Relaxed structures: R-3m TlBiS2(0001) on I4/mmm Rb2HgO2(101)

4 cells of TlBiS2(0001) on 2 of Rb2HgO2(101), with [11-20] along [010]; the film is strained by +4.5% and −0.3% in the plane and −2.2% along its normal. The learned potential PET-MAD placed the film on the substrate, for up to three pairs of terminations. DFT then relaxed up to 6 Å on each side of the interface, with the rest of the substrate held and the rest of the film rigid, and the same atoms of each slab alone.

The interface (12 Bi, 10 Hg, 20 O, 20 Rb, 24 S and 12 Tl atoms), relaxed in r2SCAN+rVV10:
98
Lattice="4.0872 0 0 0 14.8367 0 0 0 53.76" pbc="T T F"
Rb 4.082 0.159 6.658
Rb 2.038 7.577 6.658
O 0.002 2.613 7.588
O 2.046 10.032 7.588
Hg 0 4.538 7.866
Hg 2.043 11.956 7.866
O 4.08 6.493 8.223
O 2.037 13.911 8.223
Rb 2.042 1.712 9.282
Rb 4.086 9.13 9.282
Rb 2.042 6.256 10.505
Rb 4.086 13.674 10.505
O 4.084 1.475 11.357
O 2.041 8.893 11.357
Hg 0 3.378 11.852
Hg 2.044 10.796 11.852
O 0 5.285 12.399
O 2.044 12.703 12.399
Rb 2.044 0.521 13.159
Rb 0 7.939 13.159
Rb 2.044 5.109 14.474
Rb 0 12.527 14.474
O 0 0.345 15.235
O 2.044 7.763 15.235
Hg 0 2.252 15.781
Hg 2.044 9.67 15.781
O 0 4.159 16.328
O 2.044 11.577 16.328
Rb 0 6.813 17.088
Rb 2.044 14.232 17.088
Rb 2.044 3.983 18.403
Rb 0 11.401 18.403
O 2.044 6.637 19.164
O 0 14.055 19.164
Hg 0 1.126 19.71
Hg 2.044 8.544 19.71
O 0.001 3.023 20.212
O 2.044 10.433 20.244
Rb 0.001 5.667 20.999
Rb 2.045 13.066 21.05
Rb 2.045 2.866 22.275
Rb 0.001 10.26 22.362
O 2.045 5.471 23.093
O 0.002 12.843 23.197
Hg 2.045 7.382 23.551
Hg 0.002 14.758 23.605
O 0.002 1.861 24.015
O 2.045 9.282 24.133
Rb 0.002 4.727 25.05
Rb 2.047 11.896 25.178
Tl 2.046 1.663 25.794
Tl 0.003 8.445 25.877
S 2.047 6.493 27.568
S 0.004 10.641 27.622
S 2.048 14.173 27.704
S 0.004 3.06 27.869
Bi 0.004 5.491 29.174
Bi 2.048 9.329 29.246
Bi 0.005 12.998 29.162
Bi 2.048 1.863 29.429
S 0.004 8.069 30.686
S 2.048 11.573 30.721
S 0.004 0.505 30.867
S 2.047 4.194 30.859
Tl 0.005 2.903 32.883
Tl 2.049 6.612 32.883
Tl 0.005 10.321 32.883
Tl 2.049 14.03 32.883
S 2.046 1.684 34.949
S 0.002 5.393 34.949
S 2.046 9.102 34.949
S 0.002 12.811 34.949
Bi 0.004 0.43 36.479
Bi 2.048 4.14 36.479
Bi 0.004 7.849 36.479
Bi 2.048 11.558 36.479
S 0.004 2.884 38.008
S 2.047 6.593 38.008
S 0.004 10.303 38.008
S 2.047 14.012 38.008
Tl 2.049 1.666 40.074
Tl 0.005 5.375 40.074
Tl 2.049 9.085 40.074
Tl 0.005 12.794 40.074
S 0.002 0.515 42.139
S 0.002 7.933 42.139
S 2.046 3.941 42.201
S 2.046 11.359 42.201
Bi 0.003 2.77 43.685
Bi 2.048 6.524 43.711
Bi 0.003 10.189 43.685
Bi 2.048 13.943 43.711
S 0.006 5.404 45.186
S 0.006 12.823 45.186
S 2.048 1.386 45.258
S 2.048 8.805 45.258
Tl 0.01 0.207 47.103
Tl 0.01 7.626 47.103

The strained slab of R-3m TlBiS2(0001) alone (12 Bi, 24 S and 12 Tl atoms), relaxed in r2SCAN+rVV10:
48
Lattice="4.0872 0 0 0 14.8367 0 0 0 34.56" pbc="T T F"
Tl 0.009 0.642 6.728
Tl 0.009 8.062 6.727
S 2.051 6.869 8.504
S 2.051 14.286 8.504
S 0.007 2.873 8.567
S 0.008 10.292 8.566
Bi 2.051 1.753 10.047
Bi 2.051 9.172 10.046
Bi 0.009 5.508 10.1
Bi 0.009 12.926 10.1
S 0.008 0.357 11.613
S 2.051 4.303 11.572
S 0.008 7.775 11.612
S 2.051 11.722 11.573
Tl 0.011 2.887 13.683
Tl 2.055 6.596 13.683
Tl 0.011 10.305 13.683
Tl 2.055 14.014 13.683
S 2.052 1.668 15.749
S 0.009 5.377 15.749
S 2.052 9.086 15.749
S 0.009 12.795 15.749
Bi 0.01 0.414 17.278
Bi 2.054 4.124 17.278
Bi 0.01 7.833 17.278
Bi 2.054 11.542 17.278
S 0.01 2.868 18.808
S 2.054 6.577 18.808
S 0.01 10.287 18.808
S 2.054 13.996 18.808
Tl 2.055 1.65 20.874
Tl 0.011 5.359 20.874
Tl 2.055 9.069 20.874
Tl 0.011 12.778 20.874
S 0.008 0.499 22.939
S 0.008 7.917 22.939
S 2.052 3.925 23.001
S 2.052 11.343 23.001
Bi 0.009 2.754 24.485
Bi 2.054 6.508 24.511
Bi 0.009 10.173 24.485
Bi 2.054 13.927 24.511
S 0.012 5.388 25.986
S 0.012 12.807 25.986
S 2.054 1.37 26.058
S 2.054 8.789 26.058
Tl 0.016 0.191 27.903
Tl 0.016 7.61 27.903
